Relaxed structures: F-43m GaN(110) on Fm-3m GeTe(100)

6 cells of GaN(110) on 5 of GeTe(100), with [1-10] along [01-3]; the film is strained by +4.5% and −1.5% in the plane and −1.3% along its normal. The learned potential PET-MAD placed the film on the substrate, for up to three pairs of terminations. DFT then relaxed up to 6 Å on each side of the interface, with the rest of the substrate held and the rest of the film rigid, and the same atoms of each slab alone.

The strained slab of F-43m GaN(110) alone (72 Ga and 72 N atoms), relaxed in r2SCAN+rVV10:
144
Lattice="4.2036 8.4071 0 -8.4071 4.2036 0 0 0 30.24" pbc="T T F"
N 0.094 2.04 6.515
N -4.11 4.142 6.515
N 1.495 4.843 6.515
N -2.708 6.944 6.515
N 2.896 7.645 6.515
N -1.307 9.747 6.515
Ga -1.437 1.055 6.745
Ga -5.641 3.156 6.745
Ga -0.036 3.857 6.745
Ga -4.24 5.959 6.745
Ga 1.365 6.659 6.745
Ga -2.839 8.761 6.745
Ga -3.025 3.601 8.02
Ga -7.229 5.703 8.02
Ga -1.624 6.403 8.02
Ga -5.828 8.505 8.02
Ga -0.223 9.206 8.02
Ga -4.426 11.307 8.02
N -2.699 1.687 8.063
N -6.903 3.788 8.063
N -1.298 4.489 8.063
N -5.502 6.591 8.063
N 0.103 7.291 8.063
N -4.101 9.393 8.063
N 0.121 2.029 9.637
N -4.083 4.13 9.637
N 1.522 4.831 9.637
N -2.681 6.933 9.637
N 2.923 7.633 9.637
N -1.28 9.735 9.637
Ga -1.63 1.152 9.659
Ga -5.833 3.254 9.659
Ga -0.228 3.955 9.659
Ga -4.432 6.057 9.659
Ga 1.173 6.757 9.659
Ga -3.031 8.859 9.659
N -2.689 1.683 11.205
Ga -3.038 3.609 11.196
N -6.892 3.785 11.205
N -1.288 4.485 11.205
Ga -7.242 5.711 11.196
Ga -1.637 6.412 11.196
N -5.491 6.587 11.205
N 0.113 7.288 11.205
Ga -5.841 8.513 11.196
Ga -0.236 9.214 11.196
N -4.09 9.389 11.205
Ga -4.44 11.316 11.196
Ga -1.634 1.156 12.765
N 0.118 2.032 12.765
Ga -5.837 3.258 12.765
Ga -0.233 3.959 12.765
N -4.086 4.134 12.765
N 1.519 4.834 12.765
Ga -4.436 6.06 12.765
Ga 1.169 6.761 12.765
N -2.685 6.936 12.765
N 2.92 7.637 12.765
Ga -3.035 8.863 12.765
N -1.284 9.738 12.765
N -2.685 1.682 14.333
Ga -3.035 3.608 14.333
N -6.888 3.783 14.333
N -1.284 4.484 14.333
Ga -7.239 5.71 14.333
Ga -1.634 6.411 14.333
N -5.487 6.586 14.333
N 0.118 7.286 14.333
Ga -5.837 8.512 14.333
Ga -0.233 9.213 14.333
N -4.086 9.388 14.333
Ga -4.436 11.315 14.333
Ga -1.634 1.156 15.902
N 0.118 2.032 15.902
Ga -5.837 3.258 15.902
Ga -0.233 3.959 15.902
N -4.086 4.134 15.902
N 1.519 4.834 15.902
Ga -4.436 6.06 15.902
Ga 1.169 6.761 15.902
N -2.685 6.936 15.902
N 2.92 7.637 15.902
Ga -3.035 8.863 15.902
N -1.284 9.738 15.902
N -2.685 1.682 17.47
Ga -3.035 3.608 17.47
N -6.888 3.783 17.47
N -1.284 4.484 17.47
Ga -7.239 5.71 17.47
Ga -1.634 6.411 17.47
N -5.487 6.586 17.47
N 0.118 7.286 17.47
Ga -5.837 8.512 17.47
Ga -0.233 9.213 17.47
N -4.086 9.388 17.47
Ga -4.436 11.315 17.47
Ga -1.634 1.156 19.039
N 0.118 2.032 19.039
Ga -5.837 3.258 19.039
Ga -0.233 3.959 19.039
N -4.086 4.134 19.039
N 1.519 4.834 19.039
Ga -4.436 6.06 19.039
Ga 1.169 6.761 19.039
N -2.685 6.936 19.039
N 2.92 7.637 19.039
Ga -3.035 8.863 19.039
N -1.284 9.738 19.039
N -2.676 1.677 20.606
Ga -3.026 3.603 20.576
N -6.879 3.778 20.606
N -1.275 4.479 20.606
Ga -7.229 5.705 20.576
Ga -1.624 6.406 20.576
N -5.478 6.581 20.606
N 0.127 7.281 20.606
Ga -5.828 8.508 20.576
Ga -0.223 9.208 20.576
N -4.077 9.383 20.606
Ga -4.427 11.31 20.576
Ga -1.618 1.147 22.222
N 0.109 2.034 22.177
Ga -5.822 3.248 22.222
Ga -0.217 3.949 22.222
N -4.094 4.136 22.177
N 1.51 4.837 22.177
Ga -4.42 6.051 22.222
Ga 1.184 6.751 22.222
N -2.693 6.938 22.177
N 2.912 7.639 22.177
Ga -3.019 8.853 22.222
N -1.292 9.741 22.177
Ga -2.834 3.504 23.487
Ga -7.038 5.606 23.487
Ga -1.433 6.306 23.487
Ga -5.636 8.408 23.487
Ga -0.032 9.109 23.487
Ga -4.235 11.21 23.487
N -2.707 1.688 23.724
N -6.91 3.789 23.724
N -1.306 4.49 23.724
N -5.509 6.592 23.724
N 0.096 7.292 23.724
N -4.108 9.394 23.724
